Relaxed structures from a DFT study of Rh on Si's site at the 90° Shockley partial in Si (Fd-3m)

They can include metastable forms and reference structures, such as a clean host or a free molecule. Learned potentials proposed many of the starting structures, and made any amorphous part.

The defect in the dipole's cell (RhSi575, net moment 1 μB), relaxed in r2SCAN:
576
Lattice="18.8602 -18.9094 0.0129 21.0645 18.9094 -0.0214 0 0 15.3992" pbc="T T T"
Si 19.636 -16.154 0.028
Si 21.825 -15.353 0.026
Si 15.05 -13.028 0.025
Si 21.733 -12.996 0.018
Si 17.275 -12.222 0.024
Si 23.919 -12.167 0.013
Si 10.55 -9.873 0.022
Si 17.254 -9.851 0.016
Si 23.893 -9.827 0.007
Si 19.48 -9.061 0.012
Si 19.517 -6.697 0.01
Si 28.326 -5.952 0.009
Si 8.261 -5.887 0.015
Si 15.07 -5.899 0.007
Si 21.746 -5.905 0.004
Si 28.355 -3.618 -0.001
Si 8.186 -3.513 0.004
Si 15.17 -3.531 0.005
Si 21.856 -3.543 0.003
Si 34.759 -3.544 0.037
Si 3.68 -2.76 0.027
Si 17.443 -2.756 0.002
Si 17.743 -0.405 0.01
Si 36.616 -0.429 0.028
Si 1.079 0.393 0.043
Si 7.342 2.79 0.005
Si 20.263 2.751 0.002
Si 13.746 2.897 0.015
Si 29.343 3.42 0.041
Si 22.514 3.543 0.001
Si 36.189 3.504 0.021
Si 15.955 3.61 0.004
Si 29.366 5.819 0.021
Si 16.016 5.946 0.007
Si 22.619 5.903 0.002
Si 31.612 6.634 0.009
Si 18.225 6.721 0.002
Si 24.864 6.675 0.005
Si 24.894 9.043 0.005
Si 18.244 9.07 0.008
Si 13.848 9.841 0.024
Si 27.13 9.825 0.017
Si 20.455 9.853 0.001
Si 20.419 12.209 0.003
Si 27.104 12.201 0.006
Si 15.995 13.008 0.017
Si 22.63 12.994 0.001
Si 22.534 15.353 0.002
Si 18.091 16.135 0.007
Si 30.548 -2.885 0.104
Si 3.346 -0.401 0.088
Si 34.325 0.233 0.069
Si 7.632 0.427 0.077
Si 33.973 2.63 0.054
Si 13.82 12.177 0.056
Si 13.351 0.614 0.262
Si 31.165 -0.67 0.472
Si 11.137 0.617 1.257
Si 11.721 -3.427 1.809
Si 10.58 2.869 1.761
Si 18.417 -12.995 1.945
Si 25.027 -12.957 1.924
Si 13.895 -12.261 1.949
Si 20.625 -12.202 1.94
Si 13.894 -9.868 1.936
Si 20.595 -9.844 1.934
Si 27.194 -9.81 1.903
Si 16.132 -9.066 1.943
Si 29.413 -9.075 1.922
Si 9.432 -9.046 1.948
Si 22.804 -9.043 1.933
Si 16.168 -6.689 1.942
Si 22.836 -6.691 1.928
Si 29.415 -6.75 1.925
Si 9.436 -6.641 1.935
Si 18.414 -5.908 1.936
Si 25.053 -5.909 1.918
Si 11.688 -5.827 1.873
Si 25.15 -3.555 1.917
Si 18.521 -3.543 1.937
Si 20.772 -2.751 1.924
Si 27.373 -2.792 1.938
Si 14.058 -2.701 1.908
Si 33.7 -2.601 1.928
Si 21.056 -0.398 1.906
Si 27.698 -0.442 1.857
Rh 33.075 -0.4 1.852
Si 23.332 0.387 1.852
Si 37.698 0.391 1.936
Si 23.627 2.738 1.912
Si 4.076 2.76 1.94
Si 16.969 2.759 1.933
Si 25.922 3.485 1.906
Si 6.229 3.609 1.908
Si 19.194 3.551 1.928
Si 12.714 3.734 1.92
Si 32.723 5.797 1.937
Si 19.297 5.909 1.927
Si 25.992 5.863 1.917
Si 12.736 6.042 1.928
Si 14.95 6.747 1.932
Si 21.522 6.699 1.926
Si 8.346 6.774 1.861
Si 28.269 9.024 1.939
Si 14.953 9.076 1.942
Si 21.555 9.06 1.928
Si 23.781 9.845 1.927
Si 17.148 9.869 1.929
Si 17.107 12.217 1.93
Si 23.756 12.21 1.928
Si 19.308 12.994 1.929
Si 25.98 13.006 1.931
Si 19.207 15.343 1.929
Si 21.397 16.143 1.924
Si 21.074 18.5 1.932
Si 16.315 -16.159 1.955
Si 18.517 -15.353 1.952
Si 31.607 -5.953 2.011
Si 4.834 -3.537 1.955
Si 7.058 -2.708 1.961
Si 14.531 -0.372 2.008
Si 4.478 0.412 2.008
Si 16.749 0.403 1.957
Si 30.411 2.631 2.022
Si 32.745 3.384 1.963
Si 28.254 6.623 1.958
Si 31.589 -3.608 2.058
Si 6.792 -0.341 2.111
Si 29.95 0.294 2.273
Si 11.235 -0.342 3.465
Si 34.365 0.277 3.715
Si 26.558 0.361 3.737
Si 9.471 3.685 3.696
Si 26.09 -9.069 3.835
Si 26.095 -6.741 3.843
Si 12.793 -6.635 3.828
Si 28.311 -6.038 3.847
Si 21.854 -3.548 3.844
Si 34.784 -3.53 3.832
Si 24.082 -2.759 3.836
Si 10.66 -2.65 3.756
Si 24.327 -0.406 3.802
Si 13.687 2.785 3.825
Si 20.274 2.752 3.849
Si 22.527 3.54 3.836
Si 22.63 5.905 3.843
Si 9.453 6.011 3.763
Si 18.207 6.699 3.849
Si 24.878 6.681 3.839
Si 11.645 6.781 3.849
Si 18.233 9.052 3.848
Si 24.911 9.058 3.846
Si 16.01 13.02 3.847
Si 22.518 15.342 3.849
Si 19.643 -16.149 3.878
Si 21.831 -15.346 3.876
Si 15.063 -13.023 3.868
Si 21.732 -12.994 3.865
Si 17.285 -12.22 3.868
Si 23.926 -12.195 3.858
Si 10.547 -9.874 3.87
Si 17.261 -9.853 3.863
Si 23.89 -9.851 3.853
Si 19.486 -9.063 3.859
Si 12.776 -9.036 3.852
Si 19.522 -6.701 3.855
Si 15.054 -5.872 3.865
Si 21.746 -5.904 3.851
Si 8.323 -5.807 3.868
Si 28.332 -3.733 3.855
Si 15.129 -3.494 3.869
Si 8.311 -3.391 3.859
Si 3.656 -2.767 3.871
Si 17.422 -2.743 3.863
Si 3.333 -0.407 3.877
Si 17.726 -0.392 3.916
Si 36.641 -0.408 3.858
Si 1.098 0.401 3.858
Si 13.433 0.427 3.9
Si 19.998 0.398 3.862
Si 34 2.648 3.855
Si 26.999 2.692 3.863
Si 7.297 2.893 3.86
Si 36.209 3.516 3.851
Si 15.903 3.558 3.853
Si 29.361 5.809 3.911
Si 15.993 5.912 3.855
Si 31.608 6.632 3.864
Si 11.642 9.103 3.853
Si 13.858 9.838 3.87
Si 20.445 9.841 3.853
Si 27.152 9.857 3.856
Si 13.844 12.165 3.895
Si 20.412 12.197 3.853
Si 27.147 12.249 3.85
Si 22.621 12.985 3.851
Si 18.113 16.151 3.855
Si 30.466 -2.875 4.008
Si 29.336 3.406 3.965
Si 7.704 0.603 4.127
Si 29.948 -0.624 4.51
Si 9.908 0.607 5.127
Si 27.719 -0.605 5.502
Si 10.447 2.852 5.629
Si 11.71 -3.436 5.741
Si 33.475 -0.406 5.741
Si 23.315 0.402 5.748
Si 8.358 6.75 5.713
Si 16.306 -16.156 5.805
Si 18.513 -15.357 5.804
Si 18.414 -12.998 5.796
Si 25.023 -12.944 5.797
Si 13.94 -12.213 5.79
Si 20.623 -12.208 5.792
Si 20.588 -9.851 5.787
Si 13.914 -9.836 5.775
Si 27.196 -9.826 5.756
Si 16.149 -9.051 5.785
Si 22.796 -9.059 5.778
Si 29.403 -9.06 5.789
Si 9.429 -9.049 5.795
Si 16.181 -6.683 5.779
Si 22.819 -6.711 5.777
Si 29.403 -6.737 5.794
Si 9.434 -6.648 5.791
Si 31.609 -5.988 5.834
Si 18.425 -5.906 5.779
Si 25.031 -5.939 5.768
Si 11.681 -5.834 5.767
Si 4.819 -3.553 5.787
Si 25.095 -3.602 5.768
Si 18.534 -3.546 5.775
Si 27.305 -2.887 5.754
Si 33.722 -2.773 5.788
Si 7.029 -2.71 5.776
Si 14.018 -2.696 5.817
Si 20.784 -2.749 5.77
Si 21.072 -0.399 5.776
Si 4.318 0.406 5.831
Si 16.591 0.409 5.84
Si 37.749 0.403 5.765
Si 4.078 2.771 5.789
Si 16.956 2.752 5.78
Si 23.605 2.753 5.77
Si 19.19 3.544 5.77
Si 25.88 3.523 5.766
Si 32.868 3.494 5.792
Si 6.237 3.629 5.803
Si 12.66 3.587 5.752
Si 12.705 5.934 5.758
Si 19.295 5.905 5.772
Si 25.975 5.89 5.774
Si 32.785 5.87 5.781
Si 14.917 6.705 5.779
Si 21.524 6.689 5.77
Si 28.231 6.658 5.804
Si 14.936 9.047 5.79
Si 28.259 9.045 5.787
Si 21.555 9.05 5.774
Si 17.14 9.842 5.769
Si 23.782 9.832 5.773
Si 17.111 12.191 5.761
Si 23.751 12.198 5.773
Si 19.308 12.989 5.779
Si 25.973 12.992 5.774
Si 19.214 15.343 5.778
Si 21.407 16.145 5.778
Si 21.134 18.51 5.777
Si 31.593 -3.665 5.882
Si 6.527 -0.375 5.888
Si 14.269 -0.334 5.945
Si 30.641 2.67 5.882
Si 31.272 0.369 6.154
Si 9.812 -0.374 7.314
Si 26.768 0.332 7.508
Si 10.409 -2.683 7.6
Si 24.45 -0.408 7.622
Si 9.465 3.675 7.588
Si 9.442 5.998 7.64
Si 19.644 -16.15 7.731
Si 21.833 -15.349 7.728
Si 15.07 -12.999 7.723
Si 21.738 -12.991 7.718
Si 17.292 -12.205 7.723
Si 23.924 -12.162 7.713
Si 10.549 -9.87 7.72
Si 17.261 -9.838 7.716
Si 23.899 -9.819 7.706
Si 12.784 -9.056 7.702
Si 19.487 -9.053 7.712
Si 26.107 -9.037 7.681
Si 12.815 -6.67 7.678
Si 19.519 -6.691 7.709
Si 26.129 -6.697 7.692
Si 8.26 -5.886 7.715
Si 15.07 -5.898 7.706
Si 21.747 -5.901 7.703
Si 28.341 -5.929 7.712
Si 28.388 -3.584 7.715
Si 34.807 -3.627 7.689
Si 8.185 -3.512 7.704
Si 15.169 -3.53 7.703
Si 21.852 -3.541 7.701
Si 3.683 -2.76 7.729
Si 17.443 -2.755 7.7
Si 24.087 -2.751 7.688
Si 17.744 -0.404 7.706
Si 36.737 -0.41 7.695
Si 19.983 0.401 7.683
Si 34.528 0.371 7.656
Si 27.024 2.692 7.656
Si 34.017 2.702 7.731
Si 7.339 2.789 7.705
Si 20.261 2.753 7.699
Si 13.747 2.896 7.713
Si 29.334 3.429 7.733
Si 22.512 3.544 7.696
Si 36.227 3.546 7.718
Si 15.956 3.609 7.702
Si 29.362 5.826 7.717
Si 16.017 5.946 7.703
Si 22.618 5.903 7.7
Si 31.61 6.637 7.703
Si 11.647 6.741 7.679
Si 18.225 6.721 7.698
Si 24.863 6.676 7.702
Si 24.893 9.044 7.704
Si 11.645 9.064 7.685
Si 18.244 9.071 7.699
Si 13.851 9.829 7.719
Si 20.457 9.849 7.701
Si 27.128 9.826 7.714
Si 13.828 12.162 7.748
Si 20.422 12.204 7.703
Si 27.103 12.202 7.705
Si 16.024 12.949 7.693
Si 22.633 12.992 7.702
Si 22.536 15.35 7.704
Si 18.108 16.134 7.702
Si 30.602 -2.853 7.838
Si 3.361 -0.4 7.797
Si 1.105 0.399 7.759
Si 7.627 0.426 7.779
Si 13.352 0.613 7.961
Si 31.147 -0.608 8.336
Si 11.138 0.616 8.956
Si 33.335 -0.606 9.388
Si 11.721 -3.426 9.508
Si 27.595 -0.427 9.549
Si 23.317 0.391 9.55
Si 10.58 2.867 9.46
Si 18.421 -12.991 9.646
Si 25.023 -12.961 9.624
Si 13.894 -12.26 9.646
Si 20.628 -12.2 9.641
Si 13.892 -9.866 9.635
Si 20.596 -9.843 9.634
Si 27.186 -9.821 9.602
Si 16.131 -9.065 9.642
Si 29.404 -9.097 9.619
Si 9.433 -9.047 9.648
Si 22.804 -9.044 9.632
Si 29.4 -6.777 9.622
Si 16.166 -6.688 9.642
Si 22.833 -6.692 9.627
Si 9.437 -6.641 9.635
Si 18.412 -5.908 9.635
Si 25.048 -5.91 9.617
Si 11.688 -5.827 9.573
Si 25.139 -3.557 9.615
Si 18.517 -3.543 9.636
Si 33.746 -2.895 9.633
Si 27.355 -2.786 9.639
Si 14.059 -2.701 9.608
Si 20.767 -2.75 9.622
Si 21.047 -0.397 9.604
Si 37.718 0.402 9.646
Si 23.62 2.741 9.61
Si 4.075 2.758 9.644
Si 16.969 2.76 9.633
Si 32.729 3.382 9.641
Si 25.913 3.489 9.604
Si 6.227 3.605 9.61
Si 19.195 3.554 9.629
Si 12.714 3.73 9.619
Si 32.718 5.796 9.627
Si 19.295 5.913 9.628
Si 25.988 5.867 9.616
Si 12.736 6.038 9.627
Si 14.952 6.74 9.63
Si 21.522 6.698 9.626
Si 8.342 6.766 9.561
Si 28.266 9.028 9.637
Si 14.955 9.067 9.639
Si 21.554 9.058 9.63
Si 23.78 9.843 9.629
Si 17.153 9.854 9.63
Si 17.116 12.196 9.633
Si 23.754 12.209 9.631
Si 19.31 12.988 9.63
Si 25.979 13.005 9.633
Si 19.208 15.339 9.628
Si 21.397 16.141 9.627
Si 21.087 18.5 9.643
Si 16.322 -16.148 9.658
Si 18.524 -15.348 9.656
Si 31.594 -6.014 9.709
Si 4.832 -3.538 9.659
Si 7.057 -2.709 9.663
Si 14.534 -0.372 9.707
Si 4.476 0.411 9.722
Si 16.753 0.404 9.657
Si 30.377 2.645 9.719
Si 28.249 6.63 9.654
Si 31.573 -3.692 9.77
Si 6.791 -0.343 9.817
Si 29.789 0.337 9.965
Si 11.237 -0.342 11.164
Si 34.261 0.335 11.393
Si 9.47 3.682 11.396
Si 26.086 -9.073 11.534
Si 26.089 -6.746 11.541
Si 12.793 -6.636 11.529
Si 28.304 -6.045 11.541
Si 28.326 -3.739 11.544
Si 21.844 -3.549 11.542
Si 24.069 -2.759 11.533
Si 10.661 -2.65 11.457
Si 24.293 -0.404 11.509
Si 36.562 -0.418 11.504
Si 26.51 0.368 11.453
Si 33.981 2.696 11.541
Si 13.688 2.785 11.526
Si 22.527 3.539 11.54
Si 36.203 3.527 11.55
Si 22.63 5.904 11.546
Si 9.45 6.006 11.463
Si 24.878 6.68 11.542
Si 11.643 6.772 11.548
Si 24.911 9.057 11.548
Si 18.1 16.144 11.549
Si 19.639 -16.151 11.584
Si 21.827 -15.348 11.579
Si 15.06 -13.017 11.567
Si 21.729 -12.997 11.567
Si 17.283 -12.219 11.568
Si 23.923 -12.199 11.559
Si 10.548 -9.879 11.57
Si 17.26 -9.853 11.562
Si 23.887 -9.855 11.554
Si 19.484 -9.064 11.559
Si 12.775 -9.037 11.553
Si 19.519 -6.702 11.555
Si 15.054 -5.873 11.565
Si 21.743 -5.906 11.55
Si 8.324 -5.808 11.569
Si 34.805 -3.605 11.59
Si 15.129 -3.494 11.57
Si 8.312 -3.392 11.56
Si 3.652 -2.769 11.575
Si 17.423 -2.742 11.564
Si 3.32 -0.409 11.59
Si 17.728 -0.391 11.619
Si 1.079 0.397 11.582
Si 13.435 0.427 11.6
Si 20.001 0.399 11.567
Si 26.981 2.697 11.564
Si 20.274 2.753 11.55
Si 7.297 2.89 11.561
Si 15.904 3.558 11.554
Si 29.351 5.823 11.607
Si 15.993 5.912 11.558
Si 31.608 6.624 11.564
Si 18.206 6.701 11.555
Si 11.638 9.091 11.552
Si 18.231 9.056 11.56
Si 13.857 9.813 11.57
Si 20.444 9.841 11.556
Si 27.151 9.855 11.557
Si 13.841 12.133 11.598
Si 20.408 12.197 11.558
Si 27.147 12.248 11.552
Si 16.016 12.964 11.566
Si 22.618 12.985 11.555
Si 22.513 15.343 11.555
Si 30.463 -2.883 11.699
Si 29.313 3.429 11.66
Si 7.706 0.601 11.829
Si 29.887 -0.63 12.144
Si 9.911 0.607 12.827
Si 27.697 -0.624 13.191
Si 10.448 2.852 13.329
Si 11.712 -3.437 13.442
Si 27.285 -2.903 13.443
Si 33.394 -0.414 13.411
Si 8.355 6.745 13.412
Si 16.281 -16.167 13.505
Si 18.493 -15.368 13.505
Si 18.403 -13.008 13.497
Si 25.021 -12.948 13.497
Si 13.934 -12.219 13.493
Si 20.614 -12.216 13.493
Si 20.582 -9.858 13.487
Si 13.912 -9.84 13.477
Si 27.192 -9.832 13.455
Si 9.431 -9.053 13.495
Si 16.147 -9.054 13.485
Si 22.79 -9.065 13.478
Si 29.398 -9.068 13.486
Si 9.435 -6.651 13.49
Si 16.18 -6.685 13.48
Si 22.813 -6.718 13.476
Si 29.394 -6.748 13.489
Si 31.6 -6.01 13.526
Si 18.424 -5.908 13.479
Si 25.023 -5.948 13.466
Si 11.682 -5.835 13.467
Si 4.819 -3.554 13.488
Si 25.079 -3.612 13.461
Si 18.534 -3.547 13.477
Si 20.784 -2.751 13.473
Si 33.688 -2.773 13.483
Si 7.029 -2.711 13.476
Si 14.019 -2.695 13.518
Si 21.073 -0.4 13.486
Si 4.319 0.405 13.532
Si 16.593 0.409 13.542
Si 23.316 0.401 13.467
Si 37.628 0.379 13.467
Si 4.078 2.769 13.49
Si 16.957 2.753 13.482
Si 23.605 2.752 13.475
Si 19.191 3.544 13.473
Si 25.88 3.521 13.476
Si 32.851 3.48 13.507
Si 6.236 3.627 13.504
Si 12.661 3.587 13.453
Si 12.704 5.934 13.461
Si 19.295 5.905 13.476
Si 25.975 5.889 13.478
Si 32.782 5.859 13.487
Si 14.916 6.704 13.483
Si 21.524 6.689 13.472
Si 28.231 6.658 13.51
Si 14.934 9.045 13.499
Si 28.259 9.044 13.489
Si 21.555 9.05 13.476
Si 17.135 9.845 13.488
Si 23.782 9.832 13.474
Si 17.101 12.196 13.498
Si 23.75 12.198 13.474
Si 19.298 12.994 13.481
Si 25.973 12.99 13.475
Si 19.202 15.349 13.481
Si 21.393 16.147 13.481
Si 21.059 18.505 13.48
Si 31.575 -3.693 13.571
Si 6.528 -0.376 13.589
Si 14.269 -0.333 13.646
Si 30.616 2.682 13.559
Si 31.189 0.375 13.754
Si 9.816 -0.374 15.013
Si 26.811 0.319 15.226
Si 10.41 -2.683 15.299
Si 24.477 -0.413 15.332
Si 9.466 3.677 15.288
Si 9.443 6.001 15.34
Si 12.785 -9.058 15.403
Si 26.099 -9.048 15.38
Si 12.815 -6.671 15.378
Si 26.118 -6.713 15.391
Si 24.092 -2.754 15.39
Si 19.983 0.4 15.389
Si 27.036 2.683 15.36
Si 11.647 6.747 15.38
Si 11.644 9.07 15.387
